Relaxed surfaces of Bi3ScS6 (R-3)

Miller indices refer to the conventional cell with roughly a = 11.8 Å, c = 13.4 Å. A slab's termination, or an adsorbate's site, needn't be the most stable one. Unless it was free, the lattice is the bulk crystal's, which may come from another functional.

A (10-14) slab (24 Bi, 48 S and 8 Sc atoms), relaxed in r2SCAN+rVV10 with the first 28 atoms held:
80
Lattice="11.7416 0 0 0 14.243 0 0 0 28.0821" pbc="T T F"
S 1.339 5.163 11.71
Bi 3.081 0.298 12.019
Bi 7.759 1.784 12.497
Sc 0 3.11 12.483
Bi 3.982 4.437 12.47
Sc 0 10.232 12.483
Bi 8.66 5.923 12.948
S 10.403 1.058 13.257
S 6.605 4.303 13.549
S 10.439 8.239 13.453
S 2.157 2.406 13.691
S 6.688 11.287 13.681
S 2.037 9.45 13.842
Bi 4.969 9.036 13.95
Bi 0.901 6.864 14.132
S 3.834 6.45 14.24
S 10.924 4.613 14.401
S 3.714 13.495 14.392
S 11.007 11.597 14.533
S 7.173 7.661 14.63
S 7.21 0.6 14.825
Bi 8.952 9.977 15.134
Sc 5.871 5.668 15.599
Bi 1.888 11.463 15.612
Sc 5.871 12.79 15.599
Bi 9.853 14.116 15.585
Bi 2.79 1.359 16.064
S 4.532 10.737 16.372
S 7.051 6.501 7.373
Bi 5.081 3.994 7.932
S 3.645 8.424 8.007
S 11.068 6.391 8.154
S 3.715 1.916 8.433
S 7.193 2.749 8.524
S 7.094 10.052 8.563
Bi 8.774 5.255 8.905
Sc 5.842 7.784 9.093
Bi 9.37 9.126 9.252
Bi 1.552 6.521 9.404
Sc 5.694 0.956 9.47
Bi 3.067 10.175 9.762
S 4.739 5.545 10.071
S 4.58 12.949 10.11
S 0.889 8.829 10.438
S 0.825 1.622 10.535
S 8.051 7.243 10.607
S 7.884 14.123 10.567
Bi 6.783 11.65 10.934
S 9.666 10.863 11.088
Bi 11.041 13.906 11.055
S 4.975 9.171 11.22
S 9.518 3.844 11.354
S 5.179 1.928 11.689
S 1.243 12.306 11.66
S 4.628 3.594 16.422
S 0.692 13.972 16.393
S 8.094 12.056 16.728
S 0.895 6.73 16.862
Bi 6.571 1.994 17.028
S 7.946 5.037 16.994
Bi 10.829 4.25 17.148
S 5.045 0.036 17.547
S 9.729 1.777 17.515
S 9.561 8.658 17.476
S 4.982 7.072 17.645
S 1.291 2.952 17.972
S 1.132 10.356 18.011
Bi 2.803 5.725 18.32
Sc 0.177 0.701 18.612
Bi 4.319 9.38 18.678
Bi 8.243 6.774 18.83
Sc 0.028 8.116 18.989
Bi 8.838 10.646 19.177
S 10.518 5.848 19.519
S 10.42 13.152 19.558
S 2.156 13.984 19.649
S 6.544 9.509 19.929
S 2.226 7.476 20.075
Bi 0.79 11.907 20.15
S 10.561 9.399 20.709

A (12-32) slab (24 Bi, 48 S and 8 Sc atoms), relaxed in r2SCAN+rVV10 with the first 32 atoms held:
80
Lattice="11.0511 0 0 -0.712 14.2252 0 0 0 28.1232" pbc="T T F"
S 0.195 4.073 11.682
S -0.012 11.133 11.817
S 7.435 10.324 11.936
S 7.852 3.353 12.077
Sc 9.983 1.955 12.404
Sc 9.627 9.067 12.404
Bi 5.806 12.765 12.354
Bi 2.397 5.369 12.455
S 1.063 0.556 12.732
S 0.768 7.81 12.873
S 8.215 7.001 12.992
S 8.008 14.061 13.127
S 4.073 3.437 13.271
S 3.905 10.636 13.25
Bi 5.916 8.627 13.357
Bi 10.374 12.477 14.045
Bi 3.354 0.812 14.079
Bi 7.813 4.662 14.766
S 9.823 2.652 14.873
S 9.655 9.851 14.852
S 5.008 13.453 14.996
S 5.513 6.287 15.132
S 1.909 5.478 15.25
S 1.614 12.732 15.391
Sc 4.101 4.221 15.719
Bi 0.281 7.919 15.668
Sc 3.745 11.334 15.719
Bi 7.922 0.523 15.77
S 5.877 9.936 16.046
S 6.294 2.964 16.187
S 2.69 2.156 16.306
S 2.483 9.215 16.441
Bi 3.514 10.099 7.73
Bi 8.613 0.028 8.227
S 10.175 4.91 8.226
S 5.727 8.916 8.293
S 9.755 12.203 8.285
S 2.641 0.747 8.429
S 6.344 1.749 8.461
S 2.276 8.16 8.7
Bi 0.853 3.445 9.213
Sc 4.102 14.136 9.243
S 6.54 5.493 9.297
Sc 4.451 6.959 9.326
Bi 8.014 10.215 9.349
S 6.285 12.688 9.406
S 3.024 11.753 9.631
S 3.17 4.825 9.778
S 9.697 8.304 9.912
Bi 0.452 13.45 9.913
S 10.17 1.119 9.963
Bi 5.677 3.279 10.536
Bi 8.897 5.717 10.488
Bi 2.219 9.543 11.474
S 4.872 0.476 11.609
S 4.233 7.509 11.682
S 9.496 5.78 16.441
S 8.856 12.813 16.514
Bi 0.459 3.746 16.649
Bi 4.831 7.572 17.635
Bi 8.052 10.01 17.587
S 4.032 4.985 18.212
S 3.559 12.169 18.16
Bi 1.514 14.064 18.21
S 10.559 8.463 18.345
S 10.705 1.535 18.492
S 7.443 0.601 18.718
Bi 5.715 3.073 18.774
Sc 9.277 6.33 18.797
S 7.189 7.796 18.826
Bi 1.824 9.843 18.91
Sc 8.914 13.377 18.88
S 0.401 5.129 19.423
S 7.385 11.539 19.663
S 0.036 12.542 19.694
S 3.973 1.085 19.838
S 8.001 4.372 19.83
S 3.554 8.379 19.898
Bi 5.116 13.261 19.896
Bi 10.214 3.19 20.393

A (31-42) slab (30 Bi, 60 S and 10 Sc atoms), relaxed in r2SCAN+rVV10 with the first 30 atoms held:
100
Lattice="8.0621 0 0 -1.952 24.9512 0 0 0 28.4149" pbc="T T F"
S 2.296 21.819 11.821
Bi 3.886 4.164 12.055
S 4.147 11.244 12.15
S -0.845 23.849 12.313
Bi 0.911 7.158 12.63
Bi 4.711 8.836 13.195
S 4.515 17.097 13.512
S 1.475 4.75 13.675
Bi 1.736 11.83 13.77
S 1.374 19.126 14.003
S 6.571 6.702 14.073
S -0.91 12.142 14.105
Bi 5.735 14.602 14.13
S 2.077 24.424 14.137
Sc 7.086 4.188 14.207
Sc 2.079 16.663 14.207
S 7.601 1.673 14.342
S 2.081 8.902 14.278
Bi 6.485 18.724 14.285
S 5.068 21.184 14.31
S 2.784 14.2 14.411
Bi 2.422 21.496 14.645
S 4.635 3.625 14.74
S -0.357 16.23 14.903
Bi -0.553 24.49 15.22
Bi 5.199 1.217 15.785
S 5.003 9.478 16.102
S 0.011 22.082 16.265
Bi 2.224 4.211 16.36
S 1.862 11.507 16.594
Bi -0.441 22.288 7.798
S 0.412 20.011 8.444
S 5.543 7.221 8.543
S 5.321 21.833 8.793
Bi 2.658 1.896 8.892
S 0.19 2.232 8.867
S 3.013 14.601 8.909
S 2.355 9.353 8.993
S 6.117 11.427 9.078
S 6.542 16.939 9.083
S 0.903 24.022 9.129
Bi 6.685 4.861 9.155
Bi -0.593 9.043 9.186
S 3.755 4.488 9.27
Sc 3.158 7.025 9.314
Sc 6.094 19.361 9.317
Bi 3.432 11.728 9.646
S 0.673 6.443 9.721
S 3.668 18.815 9.674
Bi 0.576 14.88 9.994
Bi 4.376 16.371 10.467
S 4 24.699 10.86
S 1.052 12.442 11.128
Bi 1.383 19.351 11.111
S 2.878 1.732 11.464
Sc 6.648 11.85 11.531
S 6.134 14.282 11.514
Bi 5.15 22.195 11.532
Bi 7.903 1.217 11.614
S -1.313 19.927 11.602
Sc 1.627 24.19 11.571
S 6.526 3.937 11.658
S 3.603 6.978 11.713
S 7.195 9.283 11.726
S 1.462 16.547 11.705
S 2.507 1.397 16.701
S 2.696 16.78 16.71
S 5.026 24.043 16.689
S 7.647 4.438 16.757
Bi 6.269 7.159 16.801
Sc 2.531 9.137 16.844
S 5.471 13.4 16.812
Bi 7.07 11.132 16.883
S 6.086 19.044 16.901
Sc 5.572 21.476 16.884
S 3.232 6.643 16.951
Bi 2.775 13.976 17.303
S 3.106 20.884 17.287
S 0.158 8.627 17.555
Bi -0.218 16.955 17.948
Bi 3.582 18.446 18.421
S 5.437 1.933 18.694
S 0.49 14.512 18.741
Bi 0.726 21.598 18.769
Sc 2.953 1.35 19.101
S 2.355 3.887 19.145
Sc 6.126 13.965 19.098
Bi 4.751 24.283 19.229
Bi 7.488 3.514 19.259
S 3.255 9.304 19.286
S 5.678 16.387 19.332
S 6.103 21.899 19.337
S 1.803 23.973 19.422
S 5.92 6.143 19.548
Bi 3.452 6.479 19.523
S 1.145 18.726 19.506
S 6.899 11.493 19.622
S 0.567 1.154 19.872
S 3.746 13.315 19.971
Bi 4.599 11.039 20.617

A (10-11) slab (12 Bi, 24 S and 4 Sc atoms), relaxed in r2SCAN+rVV10 with the first 16 atoms held:
40
Lattice="8.0621 0 0 -0.488 8.0474 0 0 0 30.0589" pbc="T T F"
Sc 3.055 3.246 12.147
S 0.619 2.612 12.666
S 2.35 5.644 12.747
Bi 7.461 5.172 12.884
S 6.044 7.493 13.699
Bi 3.398 7.681 14.117
S 3.541 2.569 14.578
S 7.113 4.586 15.481
Bi 0.911 2.283 15.625
S 0.987 7.714 15.839
Sc 6.598 7.01 16.162
S 4.147 6.306 16.485
Bi 4.711 3.69 16.7
S 6.571 1.387 16.844
S 2.081 3.404 17.746
Bi 1.736 6.34 18.208
S 7.524 5.049 7.609
S 1.998 0.154 7.828
Bi 1.154 2.704 7.818
Sc 7.259 7.359 8.43
S 7.002 1.76 8.691
Bi 5.282 4.315 8.725
S 4.785 6.817 8.684
S 2.384 3.854 9.712
Bi 2.393 6.911 10.126
S -0.249 7.183 10.799
S 5.482 3.98 11.376
S 3.801 0.875 11.529
Bi 6.765 1.231 11.505
S 7.155 6.573 18.668
S 3.17 0.489 19.505
S 5.004 3.608 19.492
Bi 6.206 1.02 19.639
Sc 2.568 2.926 20.322
S 1.752 5.306 20.731
S 0.052 2.401 20.761
Bi 7.058 4.863 20.773
S 5.499 7.37 21.795
Bi 3.008 7.879 22.026
S 3.574 2.326 22.463
